Relaxed structures from a DFT study of HfCp2Me2 adsorbed on Si(100)-(2×1), with one Cl on each dimer atom

They can include metastable forms and reference structures, such as a clean host or a free molecule. Learned potentials proposed many of the starting structures, and made any amorphous part.

A slab (C12Cl8H32HfSi56), relaxed in r2SCAN+rVV10 with the first 32 atoms held:
109
Lattice="10.8715 0 0 0 10.8715 0 0 0 32" pbc="T T F"
H 0.805 0.805 5.004
H 6.24 0.804 5
H 1.913 1.913 5.004
H 7.35 1.914 5
H 3.523 3.523 5.004
H 8.958 3.522 5
H 4.63 4.63 5.004
H 10.068 4.632 5
H 0.804 6.24 5
H 6.241 6.241 5.004
H 7.348 7.348 5.004
H 1.914 7.35 5
H 3.522 8.958 5
H 8.959 8.959 5.004
H 4.632 10.068 5
H 10.066 10.066 5.004
Si 0 0 5.927
Si 5.436 0 5.927
Si 2.718 2.718 5.927
Si 8.154 2.718 5.927
Si 0 5.436 5.927
Si 5.436 5.436 5.927
Si 2.718 8.154 5.927
Si 8.154 8.154 5.927
Si 4.077 1.359 7.286
Si 9.513 1.359 7.286
Si 1.359 4.077 7.286
Si 6.795 4.077 7.286
Si 4.077 6.795 7.286
Si 9.513 6.795 7.286
Si 1.359 9.513 7.286
Si 6.795 9.513 7.286
Si 8.132 0.022 8.643
Si 5.459 2.695 8.644
Si 10.851 2.74 8.641
Si 8.176 5.414 8.643
Si 2.698 5.456 8.643
Si 0.022 8.132 8.645
Si 5.415 8.175 8.641
Si 2.741 10.849 8.643
Si 1.36 1.36 9.919
Si 4.079 4.076 9.925
Si 6.794 6.794 9.921
Si 9.512 9.514 9.924
Si 6.797 1.358 10.08
Si 9.514 4.075 10.076
Si 1.362 6.793 10.077
Si 4.08 9.511 10.075
Si -0.001 0.006 11.242
Si 2.719 2.715 11.243
Si 5.439 5.436 11.247
Si 8.15 8.154 11.244
Si 8.158 2.717 11.476
Si 0.004 5.431 11.471
Si 2.725 8.151 11.471
Si 5.438 10.868 11.476
Si 9.582 1.296 12.733
Si 4.013 1.421 12.724
Si 1.427 4.006 12.725
Si 6.735 4.143 12.727
Si 4.148 6.729 12.73
Si 9.447 6.855 12.714
Si 6.86 9.444 12.734
Si 1.3 9.582 12.71
Si 2.216 0.5 13.937
Si 4.939 3.216 13.934
Si 3.228 4.925 13.932
Si 7.659 5.938 13.944
Si 10.372 8.658 13.907
Si 8.662 10.364 13.938
Si 0.508 2.215 13.951
Si 5.943 7.646 13.953
Cl 0.01 8.157 15.839
Cl 0.03 2.722 15.887
Cl 5.434 2.718 15.87
Cl 2.727 5.395 15.871
Cl 8.183 5.439 15.872
Cl 5.442 8.122 15.891
Cl 2.721 10.847 15.866
Cl 8.197 10.823 15.892
H 2.479 7.921 17.254
H 0.278 5.88 17.512
H 9.022 7.514 18.149
C 2.665 8.002 18.314
H 10.412 9.802 18.294
C 0.382 5.655 18.579
H 1.181 4.911 18.669
H 3.442 5.983 18.835
H 2.041 10.088 18.77
H 10.318 5.175 18.891
C 3.177 6.98 19.149
C 9.364 7.991 19.054
C 2.436 9.144 19.112
C 10.109 9.19 19.131
Hf 0.797 7.411 19.918
C 9.174 7.512 20.368
C 2.786 8.823 20.444
C 3.259 7.489 20.462
C 10.367 9.455 20.501
H 8.68 6.592 20.64
H 0.036 10.304 20.891
H 3.603 6.953 21.331
C 9.786 8.418 21.262
H 2.717 9.482 21.297
H 1.653 5.389 21.666
C 0.924 6.196 21.798
H 10.831 5.736 22.035
H 9.828 8.316 22.335
H 1.234 6.76 22.685

A slab (C12Cl8H32HfSi56), relaxed in r2SCAN+rVV10 with the first 32 atoms held:
109
Lattice="10.8715 0 0 0 10.8715 0 0 0 32" pbc="T T F"
H 0.805 0.805 5.004
H 6.24 0.804 5
H 1.913 1.913 5.004
H 7.35 1.914 5
H 3.523 3.523 5.004
H 8.958 3.522 5
H 4.63 4.63 5.004
H 10.068 4.632 5
H 0.804 6.24 5
H 6.241 6.241 5.004
H 7.348 7.348 5.004
H 1.914 7.35 5
H 3.522 8.958 5
H 8.959 8.959 5.004
H 4.632 10.068 5
H 10.066 10.066 5.004
Si 0 0 5.927
Si 5.436 0 5.927
Si 2.718 2.718 5.927
Si 8.154 2.718 5.927
Si 0 5.436 5.927
Si 5.436 5.436 5.927
Si 2.718 8.154 5.927
Si 8.154 8.154 5.927
Si 4.077 1.359 7.286
Si 9.513 1.359 7.286
Si 1.359 4.077 7.286
Si 6.795 4.077 7.286
Si 4.077 6.795 7.286
Si 9.513 6.795 7.286
Si 1.359 9.513 7.286
Si 6.795 9.513 7.286
Si 8.131 0.023 8.644
Si 5.458 2.697 8.643
Si 10.85 2.741 8.642
Si 8.175 5.415 8.641
Si 2.696 5.458 8.644
Si 0.021 8.134 8.643
Si 5.414 8.176 8.642
Si 2.739 10.85 8.641
Si 1.359 1.36 9.919
Si 4.079 4.077 9.924
Si 6.796 6.796 9.92
Si 9.512 9.515 9.924
Si 6.795 1.361 10.08
Si 9.511 4.079 10.076
Si 1.358 6.797 10.077
Si 4.077 9.515 10.075
Si 0 0.006 11.243
Si 2.72 2.714 11.243
Si 5.441 5.437 11.244
Si 8.152 8.155 11.245
Si 5.433 0.002 11.474
Si 8.154 2.723 11.476
Si 10.868 5.439 11.472
Si 2.716 8.159 11.471
Si 9.579 1.3 12.726
Si 4.009 1.422 12.73
Si 1.421 4.01 12.714
Si 6.734 4.148 12.732
Si 4.145 6.735 12.715
Si 9.444 6.862 12.729
Si 6.857 9.449 12.724
Si 1.294 9.586 12.723
Si 0.505 2.22 13.941
Si 4.933 3.223 13.934
Si 3.224 4.93 13.909
Si 5.935 7.655 13.94
Si 10.364 8.667 13.929
Si 8.653 10.375 13.933
Si 2.213 0.504 13.95
Si 7.649 5.946 13.951
Cl 2.731 5.423 15.848
Cl 8.157 -0.001 15.869
Cl 0.006 2.744 15.872
Cl 5.403 2.759 15.885
Cl 8.148 5.47 15.891
Cl 5.41 8.162 15.866
Cl 10.867 8.198 15.868
Cl 2.695 10.862 15.882
H 0.344 5.763 17.331
H 2.569 7.792 17.401
H 4.727 6.234 18.049
H 3.406 3.928 18.393
C 0.214 5.711 18.4
C 2.472 8.077 18.453
H 1.65 8.8 18.509
H 3.395 8.605 18.722
H 0.907 3.654 18.881
H 10.286 7.727 18.903
C 4.43 5.81 18.996
C 0.51 4.599 19.217
C 3.718 4.602 19.176
C 10.589 6.745 19.23
Hf 2.14 6.393 19.901
C 4.651 6.38 20.267
H 5.131 7.327 20.461
C 3.511 4.423 20.569
C 0.214 4.95 20.556
C 10.582 6.273 20.559
H 3.003 3.59 21.032
C 4.091 5.522 21.239
H 0.337 4.316 21.422
H 10.268 6.827 21.429
H 1.284 8.492 21.556
C 2.046 7.719 21.706
H 3.003 8.224 21.873
H 4.082 5.693 22.304
H 1.792 7.202 22.639

A slab (C12Cl8H32HfSi56), relaxed in r2SCAN+rVV10 with the first 32 atoms held:
109
Lattice="10.8715 0 0 0 10.8715 0 0 0 32" pbc="T T F"
H 0.805 0.805 5.004
H 6.24 0.804 5
H 1.913 1.913 5.004
H 7.35 1.914 5
H 3.523 3.523 5.004
H 8.958 3.522 5
H 4.63 4.63 5.004
H 10.068 4.632 5
H 0.804 6.24 5
H 6.241 6.241 5.004
H 7.348 7.348 5.004
H 1.914 7.35 5
H 3.522 8.958 5
H 8.959 8.959 5.004
H 4.632 10.068 5
H 10.066 10.066 5.004
Si 0 0 5.927
Si 5.436 0 5.927
Si 2.718 2.718 5.927
Si 8.154 2.718 5.927
Si 0 5.436 5.927
Si 5.436 5.436 5.927
Si 2.718 8.154 5.927
Si 8.154 8.154 5.927
Si 4.077 1.359 7.286
Si 9.513 1.359 7.286
Si 1.359 4.077 7.286
Si 6.795 4.077 7.286
Si 4.077 6.795 7.286
Si 9.513 6.795 7.286
Si 1.359 9.513 7.286
Si 6.795 9.513 7.286
Si 8.133 0.022 8.644
Si 5.458 2.696 8.643
Si 10.849 2.74 8.643
Si 8.175 5.415 8.642
Si 2.696 5.457 8.643
Si 0.022 8.133 8.642
Si 5.415 8.176 8.643
Si 2.74 10.849 8.641
Si 1.359 1.356 9.918
Si 4.078 4.077 9.923
Si 6.797 6.796 9.923
Si 9.514 9.513 9.924
Si 6.795 1.36 10.078
Si 9.51 4.077 10.076
Si 1.358 6.796 10.077
Si 4.077 9.514 10.076
Si 0.001 0.002 11.245
Si 2.72 2.711 11.239
Si 5.438 5.437 11.245
Si 8.157 8.153 11.246
Si 5.436 0.002 11.474
Si 8.152 2.72 11.476
Si 10.867 5.438 11.471
Si 2.716 8.157 11.472
Si 9.578 1.295 12.726
Si 4.011 1.423 12.729
Si 1.418 4.004 12.707
Si 6.729 4.146 12.73
Si 4.142 6.734 12.72
Si 9.447 6.859 12.733
Si 6.861 9.448 12.721
Si 1.294 9.581 12.727
Si 2.216 0.503 13.947
Si 0.505 2.214 13.938
Si 4.928 3.227 13.937
Si 3.21 4.931 13.91
Si 7.648 5.942 13.948
Si 5.939 7.654 13.935
Si 10.368 8.661 13.938
Si 8.655 10.37 13.937
Cl 2.654 5.423 15.832
Cl 2.701 0.015 15.887
Cl 8.16 0.001 15.87
Cl 0.018 2.713 15.876
Cl 5.416 2.753 15.881
Cl 8.126 5.459 15.89
Cl 0.003 8.193 15.88
Cl 5.444 8.169 15.866
H 3.017 7.756 17.378
H 4.924 5.563 17.58
H 3.383 3.353 18.028
H 1.012 4.582 18.232
C 2.788 7.845 18.429
H 0.716 7.046 18.563
C 5.128 5.65 18.651
H 5.808 6.499 18.775
C 2.879 3.607 18.947
H 5.672 4.743 18.941
C 1.637 4.272 19.055
C 1.58 7.468 19.053
H 4.665 8.699 19.269
C 3.656 8.349 19.427
Hf 3.314 5.888 19.952
C 3.359 3.369 20.253
C 1.347 4.435 20.435
C 1.704 7.727 20.44
H 4.305 2.914 20.504
C 2.984 8.286 20.665
H 0.464 4.9 20.846
C 2.412 3.872 21.171
H 0.949 7.547 21.189
H 3.383 8.587 21.62
H 5.207 6.799 21.816
C 4.46 5.999 21.875
H 4.993 5.061 22.065
H 2.502 3.855 22.246
H 3.85 6.204 22.762

A slab (C12Cl8H32HfSi56), relaxed in r2SCAN+rVV10 with the first 32 atoms held:
109
Lattice="10.8715 0 0 0 10.8715 0 0 0 32" pbc="T T F"
H 0.805 0.805 5.004
H 6.24 0.804 5
H 1.913 1.913 5.004
H 7.35 1.914 5
H 3.523 3.523 5.004
H 8.958 3.522 5
H 4.63 4.63 5.004
H 10.068 4.632 5
H 0.804 6.24 5
H 6.241 6.241 5.004
H 7.348 7.348 5.004
H 1.914 7.35 5
H 3.522 8.958 5
H 8.959 8.959 5.004
H 4.632 10.068 5
H 10.066 10.066 5.004
Si 0 0 5.927
Si 5.436 0 5.927
Si 2.718 2.718 5.927
Si 8.154 2.718 5.927
Si 0 5.436 5.927
Si 5.436 5.436 5.927
Si 2.718 8.154 5.927
Si 8.154 8.154 5.927
Si 4.077 1.359 7.286
Si 9.513 1.359 7.286
Si 1.359 4.077 7.286
Si 6.795 4.077 7.286
Si 4.077 6.795 7.286
Si 9.513 6.795 7.286
Si 1.359 9.513 7.286
Si 6.795 9.513 7.286
Si 8.132 0.022 8.644
Si 5.458 2.697 8.643
Si 10.849 2.741 8.643
Si 8.175 5.415 8.642
Si 2.696 5.458 8.643
Si 0.022 8.133 8.643
Si 5.414 8.176 8.643
Si 2.74 10.85 8.641
Si 1.359 1.357 9.919
Si 4.077 4.077 9.923
Si 6.796 6.796 9.923
Si 9.514 9.512 9.924
Si 6.794 1.36 10.078
Si 9.51 4.078 10.076
Si 1.358 6.796 10.077
Si 4.076 9.514 10.077
Si 0 0.002 11.245
Si 2.719 2.713 11.241
Si 5.436 5.438 11.244
Si 8.156 8.153 11.248
Si 5.434 0.003 11.475
Si 8.152 2.721 11.475
Si 10.868 5.438 11.473
Si 2.716 8.157 11.474
Si 9.577 1.296 12.724
Si 4.01 1.425 12.729
Si 1.42 4.006 12.712
Si 6.729 4.147 12.728
Si 4.141 6.734 12.722
Si 9.447 6.86 12.733
Si 6.859 9.449 12.723
Si 1.293 9.582 12.728
Si 2.215 0.504 13.947
Si 0.503 2.214 13.937
Si 4.929 3.228 13.938
Si 3.21 4.934 13.919
Si 7.648 5.941 13.947
Si 5.94 7.653 13.936
Si 10.366 8.664 13.94
Si 8.653 10.373 13.938
Cl 2.655 5.443 15.838
Cl 2.706 0.02 15.887
Cl 8.153 0.001 15.871
Cl 0.004 2.705 15.874
Cl 5.435 2.742 15.875
Cl 8.124 5.456 15.889
Cl 5.457 8.158 15.873
Cl 10.867 8.198 15.883
H 4.925 5.435 17.636
H 3.335 7.703 17.667
H 3.379 3.195 17.827
H 0.93 6.614 18.142
H 0.93 4.162 18.33
C 2.853 7.626 18.628
C 5.096 5.516 18.714
C 2.932 3.316 18.802
H 5.675 6.434 18.872
C 1.593 7.039 18.88
H 5.733 4.668 18.993
C 1.648 3.839 19.068
C 3.386 8.059 19.862
C 3.542 3.009 20.038
Hf 3.246 5.528 19.988
H 4.355 8.512 20.008
H 4.543 2.628 20.172
C 1.345 7.118 20.275
C 1.464 3.854 20.474
H 0.459 6.769 20.782
C 2.453 7.756 20.877
H 0.579 4.184 20.996
C 2.634 3.331 21.07
C 4.33 5.653 21.947
H 2.578 7.951 21.93
H 4.939 6.562 21.983
H 2.814 3.224 22.128
H 5.003 4.796 22.061
H 3.685 5.668 22.833

A slab (C12Cl8H32HfSi56), relaxed in r2SCAN+rVV10 with the first 32 atoms held:
109
Lattice="10.8715 0 0 0 10.8715 0 0 0 32" pbc="T T F"
H 0.805 0.805 5.004
H 6.24 0.804 5
H 1.913 1.913 5.004
H 7.35 1.914 5
H 3.523 3.523 5.004
H 8.958 3.522 5
H 4.63 4.63 5.004
H 10.068 4.632 5
H 0.804 6.24 5
H 6.241 6.241 5.004
H 7.348 7.348 5.004
H 1.914 7.35 5
H 3.522 8.958 5
H 8.959 8.959 5.004
H 4.632 10.068 5
H 10.066 10.066 5.004
Si 0 0 5.927
Si 5.436 0 5.927
Si 2.718 2.718 5.927
Si 8.154 2.718 5.927
Si 0 5.436 5.927
Si 5.436 5.436 5.927
Si 2.718 8.154 5.927
Si 8.154 8.154 5.927
Si 4.077 1.359 7.286
Si 9.513 1.359 7.286
Si 1.359 4.077 7.286
Si 6.795 4.077 7.286
Si 4.077 6.795 7.286
Si 9.513 6.795 7.286
Si 1.359 9.513 7.286
Si 6.795 9.513 7.286
Si 8.133 0.022 8.643
Si 5.458 2.695 8.642
Si 10.85 2.74 8.644
Si 8.175 5.414 8.642
Si 2.696 5.457 8.642
Si 0.024 8.132 8.642
Si 5.415 8.175 8.644
Si 2.739 10.85 8.643
Si 1.357 1.357 9.924
Si 4.078 4.076 9.919
Si 6.797 6.793 9.923
Si 9.514 9.512 9.92
Si 6.794 1.357 10.077
Si 9.511 4.077 10.078
Si 1.359 6.795 10.076
Si 4.076 9.513 10.077
Si 10.869 -0.001 11.247
Si 2.719 2.717 11.242
Si 5.434 5.433 11.242
Si 8.157 8.155 11.241
Si 8.151 2.718 11.475
Si 10.869 5.438 11.473
Si 2.72 8.15 11.473
Si 5.439 10.868 11.475
Si 9.573 1.293 12.729
Si 4.013 1.424 12.723
Si 1.421 4.011 12.719
Si 6.727 4.143 12.727
Si 4.16 6.739 12.721
Si 9.444 6.86 12.727
Si 6.854 9.429 12.722
Si 1.291 9.574 12.725
Si 2.211 0.505 13.929
Si 0.501 2.215 13.935
Si 4.929 3.223 13.94
Si 3.223 4.939 13.913
Si 7.628 5.959 13.926
Si 10.363 8.659 13.94
Si 8.645 10.363 13.931
Si 5.925 7.664 13.981
C 5.509 8.092 15.753
H 4.814 8.932 15.804
Cl 2.725 0.026 15.871
Cl 0.008 2.71 15.875
Cl 5.406 2.734 15.884
Cl 2.713 5.453 15.855
Cl 8.124 5.475 15.881
Cl 10.859 8.179 15.886
Cl 8.116 10.838 15.871
H 5.062 7.231 16.252
H 6.413 8.382 16.289
H 3.034 8.247 17.289
H 7.613 8.572 18.232
H 6.22 6.272 18.263
C 2.923 8.089 18.351
Cl 5.256 10.534 18.411
H 3.642 6.002 18.629
H 2.14 10.051 19.05
C 3.249 6.912 19.056
C 6.464 6.881 19.121
C 7.22 8.075 19.106
C 2.439 9.04 19.281
Hf 4.867 8.649 19.847
C 2.972 7.136 20.428
C 7.327 8.544 20.43
C 6.134 6.595 20.471
C 2.459 8.447 20.56
H 7.804 9.461 20.737
H 5.578 5.737 20.817
H 3.11 6.426 21.229
C 6.661 7.626 21.277
H 2.156 8.916 21.481
H 3.968 10.624 21.615
C 4.725 9.843 21.74
H 5.68 10.336 21.947
H 6.562 7.711 22.347
H 4.454 9.273 22.634

A slab (C12Cl8H32HfSi56), relaxed in r2SCAN+rVV10 with the first 32 atoms held:
109
Lattice="10.8715 0 0 0 10.8715 0 0 0 32" pbc="T T F"
H 0.805 0.805 5.004
H 6.24 0.804 5
H 1.913 1.913 5.004
H 7.35 1.914 5
H 3.523 3.523 5.004
H 8.958 3.522 5
H 4.63 4.63 5.004
H 10.068 4.632 5
H 0.804 6.24 5
H 6.241 6.241 5.004
H 7.348 7.348 5.004
H 1.914 7.35 5
H 3.522 8.958 5
H 8.959 8.959 5.004
H 4.632 10.068 5
H 10.066 10.066 5.004
Si 0 0 5.927
Si 5.436 0 5.927
Si 2.718 2.718 5.927
Si 8.154 2.718 5.927
Si 0 5.436 5.927
Si 5.436 5.436 5.927
Si 2.718 8.154 5.927
Si 8.154 8.154 5.927
Si 4.077 1.359 7.286
Si 9.513 1.359 7.286
Si 1.359 4.077 7.286
Si 6.795 4.077 7.286
Si 4.077 6.795 7.286
Si 9.513 6.795 7.286
Si 1.359 9.513 7.286
Si 6.795 9.513 7.286
Si 8.131 0.023 8.642
Si 5.456 2.697 8.644
Si 10.85 2.74 8.64
Si 8.177 5.414 8.643
Si 2.698 5.456 8.643
Si 0.023 8.131 8.644
Si 5.414 8.176 8.64
Si 2.74 10.849 8.644
Si 1.361 1.364 9.92
Si 4.076 4.075 9.927
Si 6.791 6.793 9.918
Si 9.511 9.514 9.92
Si 6.794 1.359 10.078
Si 9.516 4.074 10.077
Si 1.361 6.793 10.078
Si 4.079 9.509 10.077
Si 0 0.006 11.237
Si 5.433 5.44 11.246
Si 8.146 8.156 11.237
Si 2.712 2.72 11.252
Si 5.433 0 11.475
Si 8.154 2.718 11.473
Si 0.011 5.423 11.474
Si 2.728 8.144 11.475
Si 9.579 1.295 12.726
Si 4.01 1.424 12.727
Si 1.449 4.024 12.748
Si 6.725 4.139 12.721
Si 4.134 6.707 12.74
Si 9.443 6.85 12.701
Si 6.857 9.448 12.728
Si 1.301 9.58 12.705
Si 2.212 0.498 13.939
Si 0.509 2.217 13.932
Si 4.917 3.233 13.931
Si 7.648 5.942 13.923
Si 5.932 7.648 13.934
Si 10.368 8.652 13.888
Si 8.663 10.362 13.931
Si 3.217 4.945 14.021
C 2.832 5.35 15.81
Cl 0.021 8.137 15.82
Cl 0.013 2.707 15.882
Cl 5.447 2.706 15.862
Cl 8.165 5.445 15.863
H 2.153 6.201 15.892
Cl 5.431 8.126 15.878
Cl 2.688 10.849 15.874
Cl 8.212 10.816 15.892
H 2.377 4.483 16.293
H 3.75 5.606 16.341
H 0.132 5.698 17.276
H 0.269 10.134 18.042
H 8.974 8.565 18.169
C 0.077 5.554 18.344
Cl 2.474 8.015 18.426
H 8.832 6.063 18.794
H 2.154 4.95 18.883
C 10.679 9.765 18.944
C 9.552 8.916 19.011
C 9.803 5.748 19.144
C 1.139 5.145 19.191
Hf 0.574 7.521 19.816
C 0.266 9.989 20.258
C 9.296 8.641 20.381
C 0.648 5.097 20.511
C 10.159 5.485 20.488
H 1.144 10.555 20.532
H 8.49 8.035 20.764
C 10.278 9.302 21.148
H 9.506 5.555 21.345
H 1.214 4.834 21.389
H 2.561 6.853 21.675
C 1.701 7.525 21.756
H 2.083 8.526 21.976
H 10.371 9.275 22.222
H 1.119 7.201 22.625

A slab (C12Cl8H32HfSi56), relaxed in r2SCAN+rVV10 with the first 32 atoms held:
109
Lattice="10.8715 0 0 0 10.8715 0 0 0 32" pbc="T T F"
H 0.805 0.805 5.004
H 6.24 0.804 5
H 1.913 1.913 5.004
H 7.35 1.914 5
H 3.523 3.523 5.004
H 8.958 3.522 5
H 4.63 4.63 5.004
H 10.068 4.632 5
H 0.804 6.24 5
H 6.241 6.241 5.004
H 7.348 7.348 5.004
H 1.914 7.35 5
H 3.522 8.958 5
H 8.959 8.959 5.004
H 4.632 10.068 5
H 10.066 10.066 5.004
Si 0 0 5.927
Si 5.436 0 5.927
Si 2.718 2.718 5.927
Si 8.154 2.718 5.927
Si 0 5.436 5.927
Si 5.436 5.436 5.927
Si 2.718 8.154 5.927
Si 8.154 8.154 5.927
Si 4.077 1.359 7.286
Si 9.513 1.359 7.286
Si 1.359 4.077 7.286
Si 6.795 4.077 7.286
Si 4.077 6.795 7.286
Si 9.513 6.795 7.286
Si 1.359 9.513 7.286
Si 6.795 9.513 7.286
Si 8.132 0.023 8.643
Si 5.457 2.697 8.642
Si 10.849 2.74 8.643
Si 8.177 5.415 8.642
Si 2.696 5.458 8.643
Si 0.022 8.133 8.643
Si 5.415 8.176 8.643
Si 2.74 10.849 8.642
Si 1.36 1.36 9.92
Si 4.078 4.077 9.923
Si 6.797 6.796 9.92
Si 9.513 9.514 9.923
Si 6.794 1.362 10.077
Si 9.513 4.078 10.078
Si 1.358 6.796 10.077
Si 4.077 9.513 10.078
Si 0.001 0.003 11.244
Si 2.715 2.719 11.242
Si 5.438 5.44 11.24
Si 8.154 8.155 11.245
Si 5.434 0.005 11.473
Si 8.149 2.723 11.475
Si 0.003 5.434 11.475
Si 2.722 8.15 11.475
Si 9.575 1.299 12.723
Si 4.012 1.432 12.725
Si 1.445 4.026 12.725
Si 6.723 4.146 12.727
Si 4.136 6.711 12.723
Si 9.445 6.858 12.726
Si 6.857 9.451 12.722
Si 1.297 9.58 12.723
Si 2.214 0.509 13.935
Si 0.509 2.225 13.918
Si 4.91 3.244 13.934
Si 7.644 5.944 13.94
Si 5.928 7.652 13.923
Si 10.364 8.664 13.927
Si 8.653 10.373 13.934
Si 3.206 4.953 13.993
C 2.755 5.415 15.75
H 2.136 6.315 15.754
Cl 2.694 0.033 15.885
Cl 0.021 2.716 15.873
Cl 5.431 2.735 15.87
Cl 8.128 5.46 15.883
Cl 5.419 8.145 15.863
Cl 10.863 8.192 15.879
Cl 8.163 10.864 15.874
H 2.19 4.606 16.217
H 3.657 5.599 16.338
H 3.191 3.064 17.741
H 3.157 7.648 17.73
H 0.881 6.265 18.07
Cl 5.248 5.519 18.585
H 0.787 3.828 18.671
C 2.659 7.464 18.669
C 2.902 3.147 18.777
C 1.475 6.714 18.85
C 1.646 3.561 19.267
H 4.778 2.59 19.834
C 3.741 2.885 19.886
Hf 3.262 5.356 19.927
C 3.114 7.88 19.937
H 4.022 8.428 20.133
C 1.183 6.692 20.24
C 1.708 3.558 20.684
H 0.33 6.217 20.698
C 2.197 7.411 20.908
C 3 3.126 21.062
H 0.905 3.816 21.357
C 4.314 5.595 21.893
H 4.797 6.576 21.937
H 5.098 4.835 21.977
H 2.273 7.562 21.973
H 3.361 3.022 22.072
H 3.682 5.505 22.782
